Relaxed structures: Al0.25Ga0.75As/In0.1875Ga0.8125As0.75Sb0.25 on GaAs(001)

Each layer is strained to the substrate's lattice, and an alloy is one quasirandom cell.

A superlattice of the two layers (Al7As42Ga36In5Sb6), relaxed in r2SCAN:
96
Lattice="7.9917 0 0 0 7.9917 0 0 0 35.0547" pbc="T T T"
Ga 0.022 4.038 0.693
Al 0.001 7.945 0.66
Ga 4 7.858 0.744
Ga 3.969 4.116 0.78
As 6.011 4.037 2.126
As 1.975 7.946 2.123
As 6.017 7.941 2.121
As 1.974 4.037 2.174
Al 1.998 1.984 3.511
Ga 5.992 1.994 3.503
Al 1.979 6.004 3.593
Ga 6.016 5.99 3.585
As -0.001 1.992 4.933
As 3.996 1.994 4.931
As -0.001 5.995 5.006
As 4 5.994 4.966
Ga 4.002 0.003 6.367
Ga 7.986 0.012 6.381
Ga 4 3.989 6.365
Ga 7.989 3.98 6.378
As 2.001 0.006 7.784
As 5.991 0.005 7.788
As 2.003 3.987 7.784
As 5.991 3.988 7.788
Al 1.999 1.997 9.197
Ga 5.992 1.996 9.202
Ga 1.999 5.992 9.194
Ga 5.994 5.994 9.195
As 0.001 1.991 10.605
As 3.996 1.992 10.603
As 3.999 5.998 10.613
As 7.989 6.001 10.614
Al 0.002 0.008 12.033
Ga 3.999 0.008 12.032
Ga 4.006 3.986 12.008
Ga 7.983 3.99 12.009
As 5.995 0.016 13.449
As 2.002 3.983 13.403
As 5.991 3.982 13.438
As 2 0.018 13.451
Al 2.012 5.973 14.799
Ga 5.985 5.992 14.828
Al 1.999 2.026 14.861
Ga 5.992 2.002 14.895
As 0.014 5.97 16.187
As 3.986 5.976 16.232
As 0.016 2.023 16.304
As 3.979 2.027 16.308
Ga 0.063 7.936 17.61
Ga 3.921 7.965 17.647
Ga 4.004 4.038 17.734
Ga 7.984 4.058 17.705
As 1.984 4.107 19.116
As 1.976 7.866 19.096
As 6.01 4.115 19.154
Sb 6.005 7.926 19.161
In 1.936 1.984 20.577
Ga 1.993 5.988 20.676
In 6.105 2.114 20.771
Ga 5.996 5.932 20.787
As 0.028 5.975 22.18
As 3.965 5.97 22.178
As 0.095 2.008 22.397
Sb 3.949 1.996 22.392
Ga 0.076 4.05 23.712
Ga 0.061 7.932 23.69
Ga 3.91 4.138 23.786
Ga 3.933 7.826 23.773
As 1.975 4.123 25.206
As 1.978 7.867 25.198
Sb 6.004 4.017 25.31
Sb 6.01 7.966 25.315
In 1.997 2.009 26.705
Ga 1.983 5.985 26.734
Ga 5.988 1.998 26.944
Ga 6.005 5.991 26.945
As 0.058 5.977 28.231
As 3.937 5.981 28.233
As 4.012 2.015 28.368
As 7.968 2.015 28.366
Ga 0.011 4.063 29.741
Ga 0.081 7.93 29.663
Ga 3.896 7.946 29.684
Ga 3.983 4.049 29.755
As 1.986 4.103 31.173
As 6.004 4.147 31.155
As 1.976 7.872 31.168
Sb 5.997 7.891 31.178
In 1.923 1.99 32.649
In 6.1 2.118 32.726
Ga 1.994 5.981 32.74
Ga 5.99 5.923 32.837
As 0.019 5.974 34.229
As 3.971 5.967 34.24
As 0.035 2.008 34.418
Sb 3.988 2.008 34.4
